Relaxed structures: P63/mmc Ti(10-11) on P21/c La2SiO5(010)

8 cells of Ti(10-11) on 2 of La2SiO5(010), with [1-10-1] along [001]; the film is strained by +2.1% and −2.5% in the plane and +0.2% along its normal. The learned potential PET-MAD placed the film on the substrate, for up to three pairs of terminations. DFT then relaxed up to 6 Å on each side of the interface, with the rest of the substrate held and the rest of the film rigid, and the same atoms of each slab alone.

The interface (La40O100Si20Ti96), relaxed in r2SCAN+rVV10:
256
Lattice="7.0117 0 0 1.0877 17.5877 0 0 0 44.8" pbc="T T F"
O 6.731 3.738 6.855
O 3.769 12.532 6.855
O 6.83 1.078 7.642
O 3.867 9.871 7.642
O 1.026 7.808 7.651
La 5.91 8.633 7.699
O 5.076 16.602 7.651
La 2.948 17.427 7.699
La 0.918 5.48 7.902
La 4.968 14.274 7.902
Si 6.632 2.646 8.009
Si 3.67 11.44 8.009
O 5.764 6.298 8.087
O 2.802 15.091 8.087
O 3.266 5.423 8.439
O 7.315 14.217 8.439
O 5.292 2.623 9.008
O 2.33 11.416 9.008
O 0.806 3.132 9.067
O 4.856 11.926 9.067
Si 4.555 6.111 9.157
Si 1.593 14.904 9.157
La 5.159 0.142 9.334
La 2.197 8.936 9.334
O 2.796 0.94 9.456
O 6.845 9.734 9.456
O 4.349 7.703 9.569
O 1.387 16.497 9.569
La 3.096 3.392 9.848
La 7.146 12.186 9.848
O 4.907 5.214 10.457
O 1.329 5.254 10.493
O 1.945 14.008 10.457
O 5.379 14.048 10.493
La 6.537 3.397 11.214
La 3.575 12.191 11.214
La 1.575 0.075 11.399
O 6.346 0.999 11.376
O 0.948 7.767 11.351
La 5.625 8.869 11.399
O 3.384 9.793 11.376
O 4.997 16.561 11.351
O 1.717 2.571 11.827
Si 1.122 6.204 11.772
O 5.767 11.365 11.827
Si 5.171 14.997 11.772
O 4.192 3.191 12.091
O 1.23 11.985 12.091
O 6.881 5.59 12.631
O 3.919 14.383 12.631
Si 2.915 2.626 12.935
O 2.348 6.218 12.881
Si 6.964 11.42 12.935
O 6.398 15.012 12.881
O 3.111 1.05 13.344
O 4.709 7.8 13.299
La 2.444 8.693 13.285
O 7.161 9.844 13.344
O 1.747 16.594 13.299
La 6.494 17.486 13.285
La 4.545 5.372 13.505
La 1.583 14.166 13.505
O 2.676 3.582 14.206
O 6.182 3.582 14.245
O 3.22 12.375 14.245
O 6.726 12.375 14.206
La 1.04 5.372 14.947
La 5.089 14.166 14.947
O 6.617 1.05 15.107
O 3.655 9.844 15.107
O 1.203 7.8 15.153
La 5.95 8.693 15.166
O 5.253 16.594 15.153
La 2.988 17.486 15.166
Si 6.421 2.626 15.516
Si 3.459 11.42 15.516
O 5.854 6.218 15.57
O 2.892 15.012 15.57
O 3.375 5.59 15.82
O 7.425 14.383 15.82
O 0.674 3.204 16.382
O 4.724 11.998 16.382
O 5.208 2.575 16.632
O 2.246 11.369 16.632
Si 4.641 6.167 16.686
Si 1.679 14.961 16.686
La 5.111 0.101 17.036
O 2.846 0.994 17.049
La 2.149 8.895 17.036
O 6.896 9.788 17.049
O 4.444 7.744 17.095
O 1.482 16.538 17.095
La 3.01 3.422 17.256
La 7.06 12.216 17.256
O 1.373 5.212 17.996
O 4.879 5.212 17.957
O 1.917 14.006 17.957
O 5.423 14.006 17.996
La 6.516 3.422 18.697
La 3.554 12.216 18.697
La 1.605 0.101 18.917
O 6.352 0.994 18.903
O 0.938 7.744 18.858
La 5.655 8.895 18.917
O 3.39 9.788 18.903
O 4.988 16.538 18.858
O 1.702 2.575 19.321
Si 1.135 6.167 19.267
O 5.751 11.369 19.321
Si 5.185 14.961 19.267
O 4.18 3.204 19.571
O 1.218 11.998 19.571
O 3.872 14.46 20.084
O 6.933 5.468 20.175
Si 2.902 2.662 20.431
O 2.357 6.279 20.367
Si 6.965 11.396 20.421
O 6.389 15.025 20.366
O 4.771 7.758 20.798
La 2.501 8.747 20.83
O 1.717 16.641 20.829
O 7.16 9.841 20.871
La 1.555 14.213 20.875
La 6.457 17.525 20.862
O 3.066 1.142 20.993
La 4.533 5.427 20.977
O 3.503 12.292 21.467
O 2.648 3.751 21.579
O 6.715 12.393 21.664
La 4.992 14.163 22.371
La 1.083 5.458 22.537
O 4.033 9.832 22.519
O 5.416 3.391 22.587
O 5.085 16.554 22.58
O 1.293 7.816 22.652
O 6.52 0.969 22.826
La 6.068 8.627 22.816
Si 3.528 11.366 22.79
La 2.901 17.426 22.825
O 5.878 6.199 23.041
O 2.775 14.787 23
O 7.265 14.634 23.123
O 3.413 5.652 23.284
O 2.015 11.071 23.283
Si 6.435 2.493 23.49
O 0.89 3.163 23.563
O 4.521 12.064 23.915
La 3.309 3.144 23.953
La 7.094 12.015 24.097
Si 1.554 14.822 24.071
Si 4.695 6.12 24.169
La 2.342 8.942 24.534
O 3.029 0.908 24.588
La 6.211 17.25 24.596
O 4.548 7.652 24.706
O 1.631 16.315 24.699
O 6.969 9.701 24.829
O 5.718 2.225 24.978
O 1.412 13.665 25.199
O 4.902 5.058 25.399
Ti 4.641 12.076 26.077
Ti 2.661 0.979 26.533
Ti 4.649 3.223 26.721
Ti 6.532 5.452 26.739
Ti 5.056 8.168 26.663
Ti 6.947 10.333 26.681
Ti 1.752 16.54 26.718
Ti 6.825 14.189 26.81
Ti 6.845 1.531 26.944
Ti 2.208 12.726 26.857
Ti 3.319 5.761 26.984
Ti 1.102 7.615 27.02
Ti 1.78 3.626 27.14
Ti 2.981 10.009 27.141
Ti 4.217 14.766 27.109
Ti 6.005 16.905 27.39
Ti 6.423 3.6 28.848
Ti 6.995 12.332 28.8
Ti 4.548 1.477 28.907
Ti 3.158 7.898 28.861
Ti 4.992 10.024 28.877
Ti 1.8 14.552 28.858
Ti 1.284 5.753 28.962
Ti 5.399 6.367 28.989
Ti 4.14 12.717 28.974
Ti 3.7 16.773 28.953
Ti 1.663 1.823 29.22
Ti 3.567 4.086 29.204
Ti 7.3 8.529 29.26
Ti 6.01 14.984 29.321
Ti 7.913 17.276 29.318
Ti 2.191 10.669 29.406
Ti 6.448 1.738 31.138
Ti 1.354 3.899 31.124
Ti 3.262 6.1 31.133
Ti 5.103 8.275 31.124
Ti 6.967 10.513 31.132
Ti 1.882 12.744 31.132
Ti 3.747 14.859 31.072
Ti 5.648 17.1 31.099
Ti 3.6 2.179 31.464
Ti 5.489 4.378 31.464
Ti 7.377 6.576 31.464
Ti 2.255 8.774 31.464
Ti 4.144 10.973 31.464
Ti 6.032 13.171 31.464
Ti 7.921 15.37 31.464
Ti 2.799 17.568 31.464
Ti 1.352 2.062 33.339
Ti 3.24 4.26 33.339
Ti 5.129 6.459 33.339
Ti 7.018 8.657 33.339
Ti 1.895 10.856 33.339
Ti 3.784 13.054 33.339
Ti 5.673 15.253 33.339
Ti 7.562 17.451 33.339
Ti 3.622 0.318 33.687
Ti 5.511 2.516 33.687
Ti 0.388 4.715 33.687
Ti 2.277 6.913 33.687
Ti 4.166 9.111 33.687
Ti 6.055 11.31 33.687
Ti 0.932 13.508 33.687
Ti 2.821 15.707 33.687
Ti 1.378 0.203 35.546
Ti 3.267 2.401 35.546
Ti 5.156 4.599 35.546
Ti 7.045 6.798 35.546
Ti 1.922 8.996 35.546
Ti 3.811 11.195 35.546
Ti 5.7 13.393 35.546
Ti 7.589 15.592 35.546
Ti 5.556 0.652 35.959
Ti 0.433 2.85 35.959
Ti 2.322 5.048 35.959
Ti 4.211 7.247 35.959
Ti 6.1 9.445 35.959
Ti 0.977 11.644 35.959
Ti 2.866 13.842 35.959
Ti 4.755 16.041 35.959
Ti 3.245 0.572 37.629
Ti 5.134 2.771 37.629
Ti 7.023 4.969 37.629
Ti 1.9 7.168 37.629
Ti 3.789 9.366 37.629
Ti 5.678 11.565 37.629
Ti 7.567 13.763 37.629
Ti 2.444 15.961 37.629
Ti 0.381 1.007 37.99
Ti 2.27 3.205 37.99
Ti 4.159 5.404 37.99
Ti 6.048 7.602 37.99
Ti 0.925 9.801 37.99
Ti 2.813 11.999 37.99
Ti 4.702 14.197 37.99
Ti 6.591 16.396 37.99

The strained slab of P63/mmc Ti(10-11) alone (Ti96), relaxed in r2SCAN+rVV10:
96
Lattice="7.0117 0 0 1.0877 17.5877 0 0 0 25.6" pbc="T T F"
Ti 2.648 1.022 7.158
Ti 4.536 3.223 7.161
Ti 6.426 5.419 7.158
Ti 1.302 7.619 7.16
Ti 3.192 9.816 7.158
Ti 5.08 12.015 7.16
Ti 6.969 14.213 7.158
Ti 1.846 16.413 7.16
Ti 6.904 1.511 7.534
Ti 1.782 3.708 7.537
Ti 3.67 5.908 7.533
Ti 5.559 8.105 7.536
Ti 7.448 10.304 7.535
Ti 2.325 12.503 7.535
Ti 4.214 14.702 7.535
Ti 6.103 16.899 7.537
Ti 4.506 1.389 9.267
Ti 6.396 3.587 9.268
Ti 1.273 5.785 9.268
Ti 3.162 7.983 9.268
Ti 5.051 10.182 9.268
Ti 6.939 12.38 9.268
Ti 1.816 14.579 9.267
Ti 3.705 16.777 9.268
Ti 1.719 1.897 9.638
Ti 3.608 4.096 9.639
Ti 5.496 6.293 9.637
Ti 7.385 8.492 9.639
Ti 2.263 10.691 9.638
Ti 4.151 12.889 9.638
Ti 6.04 15.088 9.638
Ti 7.929 17.286 9.639
Ti 6.5 1.74 11.516
Ti 1.377 3.938 11.517
Ti 3.267 6.136 11.517
Ti 5.155 8.335 11.517
Ti 7.044 10.533 11.517
Ti 1.921 12.732 11.517
Ti 3.81 14.93 11.517
Ti 5.699 17.129 11.517
Ti 1.763 0.007 11.862
Ti 3.652 2.206 11.862
Ti 5.541 4.404 11.862
Ti 0.418 6.603 11.862
Ti 2.307 8.801 11.862
Ti 4.196 11 11.862
Ti 6.085 13.198 11.862
Ti 0.962 15.397 11.862
Ti 1.404 2.088 13.737
Ti 3.293 4.287 13.737
Ti 5.181 6.485 13.737
Ti 7.07 8.684 13.737
Ti 1.948 10.882 13.737
Ti 3.836 13.081 13.737
Ti 5.725 15.279 13.737
Ti 7.614 17.478 13.737
Ti 3.674 0.344 14.085
Ti 5.563 2.543 14.085
Ti 0.44 4.741 14.085
Ti 2.329 6.94 14.085
Ti 4.218 9.138 14.085
Ti 6.107 11.337 14.085
Ti 0.984 13.535 14.085
Ti 2.873 15.734 14.085
Ti 1.431 0.229 15.944
Ti 3.32 2.428 15.944
Ti 5.208 4.626 15.944
Ti 7.097 6.825 15.944
Ti 1.975 9.023 15.944
Ti 3.864 11.222 15.944
Ti 5.752 13.42 15.944
Ti 7.641 15.618 15.944
Ti 5.608 0.678 16.357
Ti 0.485 2.877 16.357
Ti 2.374 5.075 16.357
Ti 4.263 7.274 16.357
Ti 6.152 9.472 16.357
Ti 1.029 11.671 16.357
Ti 2.918 13.869 16.357
Ti 4.807 16.067 16.357
Ti 3.297 0.599 18.026
Ti 5.186 2.797 18.026
Ti 7.075 4.996 18.026
Ti 1.952 7.194 18.026
Ti 3.841 9.393 18.026
Ti 5.73 11.591 18.026
Ti 7.619 13.79 18.026
Ti 2.496 15.988 18.026
Ti 0.433 1.033 18.388
Ti 2.322 3.232 18.388
Ti 4.211 5.43 18.388
Ti 6.1 7.629 18.388
Ti 0.977 9.827 18.388
Ti 2.866 12.026 18.388
Ti 4.755 14.224 18.388
Ti 6.644 16.423 18.388
